Relaxed surfaces of Sc4Ca3O8 (C2/m)

Miller indices refer to the conventional cell with roughly a = 10.7 Å, b = 3.2 Å, c = 21.9 Å, beta = 100.4°. A slab's termination, or an adsorbate's site, needn't be the most stable one. Unless it was free, the lattice is the bulk crystal's, which may come from another functional.

A (001) slab (12 Ca, 32 O and 16 Sc atoms), relaxed in r2SCAN:
60
Lattice="5.5882 0 0 1.7834 6.0567 0 0 0 36.4722" pbc="T T F"
Sc 2.815 0.782 7.215
O 2.579 2.359 8.389
O 3.534 5.71 8.42
Ca 5.92 1.536 8.52
Ca 1.64 4.473 8.482
O 4.409 0.335 9.742
O 5.308 3.394 9.693
Sc 4.461 5.27 10.21
Sc 3.506 2.244 10.256
O 2.771 4.12 10.945
O 1.922 1.08 11.094
Ca 5.518 0.019 11.707
Ca 6.397 3.054 11.694
O 4.389 2.009 12.297
O 5.28 5.016 12.305
Sc 2.789 0.822 13.175
Sc 3.698 3.848 13.211
O 1.932 2.734 13.626
O 2.823 5.74 13.634
O 3.765 0.539 14.974
Ca 5.853 1.566 15.022
O 4.656 3.563 14.982
Ca 6.742 4.598 15.018
O 1.93 2.722 16.469
O 2.822 5.751 16.47
Sc 2.899 0.793 16.767
Sc 3.784 3.821 16.78
O 4.588 1.94 17.595
O 5.476 4.97 17.6
Sc 0.001 0.003 18.236
Sc 0.891 3.026 18.236
O 1.892 1.089 18.877
O 2.787 4.115 18.873
Sc 3.581 2.235 19.705
Sc 4.479 5.264 19.692
O 4.55 0.306 20.003
O 5.441 3.334 20.002
Ca 0.627 1.462 21.45
O 2.715 2.489 21.498
Ca 1.521 4.487 21.454
O 3.607 5.522 21.49
O 4.548 0.295 22.846
O 5.441 3.345 22.838
Sc 3.691 2.206 23.298
Sc 4.565 5.237 23.262
O 2.091 1.019 24.175
O 2.983 4.069 24.167
Ca 0.962 3.01 24.765
Ca 1.867 6.031 24.778
O 4.558 1.949 25.378
O 5.492 4.965 25.528
Sc 2.974 0.784 26.216
Sc 3.803 3.815 26.262
O 2.071 2.693 26.73
O 2.955 5.691 26.779
Ca 0.559 1.492 27.952
Ca 6.623 4.612 27.991
O 3.901 0.669 28.084
O 4.729 3.375 28.052
Sc 3.665 2.246 29.258

A (001) slab (6 Ca, 16 O and 8 Sc atoms), relaxed in r2SCAN with the first 18 atoms held:
30
Lattice="3.1569 0 0 -1.5784 5.3607 0 0 0 35.8229" pbc="T T F"
O 1.578 1.507 11.74
Ca 1.578 5.277 12.463
O 0 3.659 13.037
Sc 1.578 2.45 13.923
O 0 1.083 14.364
O 1.578 3.459 15.706
Ca 0 5.171 15.76
O 0 1.083 17.201
Sc 1.578 2.555 17.504
O 0 3.851 18.325
Sc 0 0 18.967
O 1.578 1.51 19.609
Sc 0 2.805 20.431
O 1.578 4.278 20.733
Ca 1.578 0.19 22.175
O 0 1.902 22.228
O 1.578 4.278 23.57
Sc 0 2.91 24.011
O 0 4.366 7.743
Sc 1.578 3.335 8.307
O 0 1.984 9.065
Ca 1.578 0.397 9.487
O 1.578 4.172 10.306
Sc 0 2.804 11.046
O 1.578 1.697 24.878
Ca 0 0.064 25.518
O 0 3.81 26.116
Sc 1.578 2.594 26.947
O 0 1.268 27.539
Ca 0 5.252 28.654

A (312) slab (30 Ca, 80 O and 40 Sc atoms), relaxed in r2SCAN:
150
Lattice="7.1526 0 0 -1.1083 22.7075 0 0 0 26.473" pbc="T T F"
O 2.867 5.349 7.823
Ca 4.865 0.04 7.956
Sc 1.032 4.798 8.219
Ca 4.756 19.445 8.322
Ca 6.16 16.532 8.39
Ca 0.437 13.687 8.487
O 2.472 19.874 8.505
O 3.89 17.182 8.624
Sc 0.575 21.011 8.59
O 1.653 22.58 8.602
Sc 4.096 4.017 8.742
O 6.116 4.433 8.689
Ca 1.837 10.804 8.655
Sc 1.858 17.966 8.654
O -0.163 18.711 8.704
O 5.624 21.511 8.673
O 5.307 14.351 8.761
Sc 3.284 15.12 8.753
Ca 2.99 7.378 8.931
O -0.48 11.563 8.855
Sc 4.707 12.287 8.92
O 1.237 15.863 8.854
O 5.292 7.496 8.969
O 0.871 8.901 9.028
O 2.653 13.045 9.003
Sc 6.051 9.338 9.061
O 4.063 10.3 9.056
O 1.631 3.356 9.403
Sc 6.704 2.638 9.833
O 0.944 6.084 9.817
Sc 5.96 6.013 10.062
O 4.626 2.594 10.162
Ca 2.712 1.238 10.366
O 3.953 5.239 10.663
Ca 2.708 20.418 10.727
O 0.396 20.868 10.682
Sc 5.592 21.92 10.716
O 0.386 1.068 10.808
O 1.831 18.072 10.781
O 3.247 15.169 10.93
O 6.294 16.724 10.94
Ca 4.082 17.396 10.92
Sc -0.254 18.794 10.857
O 4.897 19.606 10.86
O 4.643 12.338 11.04
Sc 1.166 15.934 11.015
O 3.606 22.445 10.959
Sc 1.761 4.643 11.13
O 3.172 8.155 11.121
O 5.945 9.578 11.094
Sc 2.585 13.097 11.135
O 0.564 13.813 11.119
Ca 5.524 14.54 11.07
Ca 0.87 8.161 11.218
Sc 3.879 10.058 11.186
O 1.985 11.043 11.239
Ca -0.237 11.59 11.18
O 6.797 4.034 11.524
Sc 4.718 3.444 12.019
O 6.007 6.887 12.005
O 2.592 3.225 12.326
Sc 3.878 6.665 12.257
O 1.853 5.978 12.841
Sc 4.642 0.039 12.984
Ca 0.635 1.942 12.967
O -0.228 18.951 13.048
Ca 0.595 21.204 13.003
O 5.49 21.727 12.952
O 5.438 1.895 13.109
Ca 1.973 18.227 13.15
Sc 4.861 19.643 13.09
O 2.821 20.446 13.139
O 2.616 0.509 13.213
Sc 6.828 5.43 13.236
O 1.189 16 13.216
Sc 6.274 16.784 13.236
O 3.887 10.352 13.26
O 2.574 13.122 13.334
Ca 3.422 15.341 13.323
O 4.206 17.568 13.257
O 1.065 8.966 13.364
Sc 0.534 13.925 13.383
O 5.623 14.617 13.425
Ca 5.868 8.919 13.506
Sc 1.861 10.822 13.489
O -0.095 11.841 13.521
Ca 4.8 12.364 13.47
O 4.65 4.882 13.632
O 3.911 7.635 14.147
Sc 2.625 4.196 14.216
O 0.496 3.974 14.468
Sc 1.785 7.417 14.453
O -0.294 6.827 14.949
O 3.41 22.525 15.234
Sc 2.624 0.803 15.287
Ca 5.634 2.699 15.255
Sc 4.743 6.218 15.343
Sc 2.81 20.472 15.338
Ca 5.632 21.978 15.293
O 0.558 1.283 15.379
O 3.332 2.706 15.352
Ca -0.129 19.028 15.403
O 4.831 19.755 15.354
O 0.751 21.23 15.433
O 1.789 11.123 15.514
O 6.254 16.844 15.533
Sc 4.229 17.634 15.458
O 2.148 18.399 15.543
O 0.497 13.962 15.613
Sc 5.649 14.774 15.616
Ca 1.312 16.173 15.553
O 6.117 9.793 15.665
Ca 2.687 13.15 15.746
O 3.564 15.496 15.692
O 2.55 5.622 15.81
Sc -0.197 11.648 15.757
O 4.998 12.7 15.791
Ca 3.791 9.622 16.107
O 1.878 8.267 16.311
Sc 0.543 4.848 16.411
Sc -0.201 8.223 16.64
O 5.559 4.776 16.656
O 4.872 7.504 17.07
O 2.44 0.56 17.417
Sc 0.452 1.523 17.412
O 5.632 1.959 17.445
O 1.211 3.364 17.504
Ca 3.513 3.482 17.542
O 2.742 20.523 17.47
O 4.158 17.705 17.619
Sc 0.688 21.281 17.553
O 5.875 22.005 17.618
Sc 2.407 6.844 17.731
Sc 2.111 18.448 17.72
O 0.088 19.217 17.712
Ca 4.667 0.057 17.818
O 0.387 6.427 17.784
O -0.229 12.058 17.8
O 5.558 14.857 17.769
Sc 3.536 15.602 17.819
O 1.505 16.386 17.849
O 3.742 10.988 17.871
Sc 4.82 12.557 17.883
O 2.923 13.695 17.968
Ca 4.958 19.881 17.986
Ca -0.765 17.036 18.083
Ca 0.639 14.123 18.151
Sc 5.472 6.063 18.254
Ca 1.638 10.82 18.517
O 3.636 5.511 18.65

A (111) slab (24 Ca, 64 O and 32 Sc atoms), relaxed in r2SCAN with the first 47 atoms held:
120
Lattice="5.5882 0 0 -2.5484 21.8568 0 0 0 27.175" pbc="T T F"
O 1.022 9.042 11.357
Sc 0.117 6.848 11.514
O 4.738 5.044 11.575
Sc 2.913 1.74 11.673
Sc 3.161 18.488 11.832
O -1.46 20.293 11.77
O 2.256 16.295 11.988
Ca 1.166 14.154 12.079
Sc 0.016 3.328 12.17
O 0.144 12.024 12.188
O 3.952 0.065 12.311
Sc -0.681 9.998 12.336
O 4.099 7.943 12.495
Ca 2.65 5.188 12.597
O 1.019 1.318 12.863
Ca 0.285 17.208 12.895
O 1.404 19.137 12.855
O -0.772 15.066 12.996
Sc 3.987 12.958 13.159
O 3.159 10.851 13.321
Ca 2.101 8.709 13.422
O 3.916 2.742 13.455
O 0.983 6.779 13.463
Ca -0.263 20.728 13.72
O -1.713 17.974 13.823
O 0.983 3.995 14.007
Sc 3.068 15.918 13.982
Sc 4.918 0.732 14.148
O 2.243 13.893 14.13
Ca 1.22 11.763 14.239
O 0.13 9.622 14.329
O 3.846 5.624 14.548
Sc -0.775 7.428 14.486
Sc 2.021 2.32 14.645
O -2.352 20.873 14.742
Sc 2.269 19.068 14.804
O 1.364 16.875 14.961
Sc 4.713 3.908 15.142
Ca 0.275 14.734 15.052
O -0.748 12.604 15.16
O 3.06 0.645 15.283
Sc 4.015 10.578 15.308
O 3.208 8.523 15.467
Ca 1.758 5.768 15.57
O 0.127 1.898 15.835
O 0.512 19.717 15.827
Ca -0.607 17.788 15.868
Ca 2.922 10.532 7.745
O 0.156 1.488 7.886
Sc -1.051 14.816 7.957
O -0.418 16.653 7.978
O 3.865 12.698 8.295
O 2.907 3.015 8.407
O 1.733 8.478 8.395
Sc -1.585 21.572 8.467
O 0.268 4.662 8.552
Sc 0.915 6.516 8.646
O -0.796 19.736 8.68
Sc 3.962 1.378 8.805
Ca 1.869 13.477 8.808
Sc -1.582 17.973 8.938
Sc 1.082 2.904 9.073
O 3.013 15.485 9.147
O 1.021 11.347 9.249
Sc 0.223 9.441 9.274
O 2.313 21.437 9.531
Ca 3.805 4.677 9.556
O -0.581 7.323 9.611
Ca 1.118 16.59 9.651
O 0.007 14.393 9.943
O 1.993 0.699 9.986
Sc -0.792 12.337 10.041
O 2.287 18.456 9.975
Ca 3.031 8.199 10.274
O 4.064 10.328 10.347
O 1.899 6.27 10.403
O 4.778 2.246 10.549
Ca 0.644 20.142 10.497
O -0.832 17.378 10.814
Sc -1.685 15.298 10.999
O 1.83 3.435 11.113
O 3.126 13.27 11.135
Ca 2.109 11.169 11.234
Sc 0.217 0.158 11.272
O -1.68 15.619 15.988
Sc 3.105 13.574 16.112
O 2.955 3.353 16.345
O 0.133 7.351 16.332
O 2.329 11.49 16.301
Ca 1.23 9.259 16.495
Ca -1.263 21.225 16.662
O 2.96 18.485 16.806
O 0.03 4.598 16.867
O 1.408 14.473 17.135
Sc 2.188 16.568 17.113
Sc 3.851 1.247 17.238
O -0.693 10.302 17.21
Ca 0.361 12.354 17.436
Sc 0.97 2.845 17.625
Sc 4.041 8.068 17.626
O 3.065 6.243 17.661
Sc 1.252 19.628 17.831
O 2.261 21.426 17.834
O 0.432 17.409 17.856
O 1.98 1.118 18.033
Sc 3.786 4.343 18.025
O 3.931 13.276 17.981
Sc 3.239 11.144 18.32
Ca -0.472 15.319 18.269
O 2.462 9.287 18.398
O 4.766 2.559 18.488
Ca 0.982 6.336 18.516
O -0.518 20.125 18.587
O 3.108 16.027 18.856
O -0.263 8.038 19.09
O 1.743 12.081 19.23
Sc 2.448 14.027 19.246
Ca -1.431 18.218 19.243
Ca -1.772 21.739 19.531
Ca 0.677 9.875 19.803

A (110) slab (24 Ca, 64 O and 32 Sc atoms), relaxed in r2SCAN with the first 43 atoms held:
120
Lattice="5.5882 0 0 -1.6567 21.4834 0 0 0 27.1457" pbc="T T F"
O -0.646 8.958 11.524
Sc 3.805 0.326 11.655
Sc 0.182 11.068 11.655
O 1.011 13.178 11.785
O 0.041 3.612 12.015
Ca 2.068 15.314 11.982
O 3.187 20.063 12.055
Sc 1.009 5.408 12.204
O 3.187 17.23 12.208
Sc 0.908 1.831 12.367
O 1.914 7.602 12.352
Ca 3.003 9.734 12.558
O 4.026 11.859 12.745
O 0.254 21.228 12.775
Sc -0.737 13.886 12.879
Ca 3.541 3.614 13.047
O 0.07 15.944 13.006
O 4.991 6.356 13.327
Ca 1.52 18.686 13.286
Sc 0.21 8.414 13.454
O 4.807 1.072 13.558
O 1.035 10.44 13.588
Ca 2.058 12.565 13.775
O 3.148 14.697 13.981
Sc -1.435 20.469 13.966
O 1.874 5.07 14.125
Sc 4.053 16.892 14.129
O 1.875 2.236 14.278
O -0.568 18.688 14.318
Ca 2.993 6.986 14.352
O 4.05 9.122 14.548
Sc 2.913 0.49 14.679
Sc -0.709 11.231 14.679
O 0.119 13.341 14.809
O 4.738 3.775 15.039
Ca 1.176 15.477 15.006
O 2.295 20.226 15.079
Sc 0.117 5.571 15.228
O 2.295 17.393 15.232
Sc 0.016 1.994 15.391
O 1.022 7.765 15.376
Ca 2.112 9.898 15.582
O 3.134 12.022 15.769
Ca 3.661 12.683 7.088
O 1.043 0.469 7.86
Ca 4.661 6.918 8.076
O -0.832 14.439 8.06
O 0.882 18.249 8.121
Sc -0.084 16.542 8.195
Sc 0.148 20.118 8.2
O 3.758 5.067 8.406
Sc 0.943 10.877 8.506
O 3.799 1.863 8.585
O 0.228 8.943 8.631
Sc 4.868 0.258 8.787
O 1.849 12.972 8.782
Ca 2.796 15.148 8.815
O 1.201 3.511 9.032
Sc 1.983 1.719 9.245
Sc 2.078 5.235 9.314
Ca 3.815 9.661 9.309
O 3.963 16.964 9.34
O -1.51 19.859 9.252
O 2.873 7.555 9.41
O -0.616 11.716 9.739
Sc 0.109 13.72 9.717
Ca 4.694 3.54 9.773
O 1.235 20.89 9.821
O 0.873 15.767 9.926
Ca 2.338 18.523 10.01
O 0.347 6.289 10.207
Sc 1.137 8.233 10.325
O 1.88 10.297 10.51
O 0.117 0.873 10.616
Ca 2.957 12.397 10.676
O 4.012 14.476 10.968
Sc -0.564 20.267 11.056
O 2.744 4.951 11.213
Sc -0.695 16.74 11.158
O 2.71 2.025 11.32
Ca 3.936 6.831 11.289
O 0.337 18.469 11.316
O -0.617 21.394 15.748
Sc 3.959 14.065 15.91
O -0.842 16.039 16.017
Ca 2.666 3.787 16.247
Ca 0.599 18.828 16.232
O 4.137 6.546 16.327
O 3.897 1.284 16.549
Sc -0.61 8.548 16.453
O 0.077 10.606 16.536
O 1.069 5.336 17.005
Ca 1.167 12.648 16.954
O 0.959 2.414 17.127
O 2.242 14.736 17.057
Sc 3.161 20.652 17.098
Sc 3.114 17.075 17.297
O 4.098 18.872 17.489
Ca 2.179 7.201 17.586
O 3.374 9.256 17.645
Sc 1.98 0.675 17.657
O -0.845 13.388 17.759
Sc 4.043 11.279 17.947
O 1.29 20.387 17.872
O 1.285 17.551 18.038
O 3.98 3.993 18.218
Sc 5.029 5.719 18.213
O 0.153 7.838 18.252
Ca 0.333 15.587 18.292
Sc 4.954 2.176 18.388
O 0.219 0.228 18.539
O 2.436 12.197 18.769
Sc 3.202 14.202 18.933
O 3.864 16.065 18.891
Ca 0.047 19.066 19.119
O 3.541 6.664 19.339
Sc 4.407 8.574 19.435
O -0.641 10.538 19.553
Ca 2.653 4.606 19.948
Ca 1.015 11.739 20.382
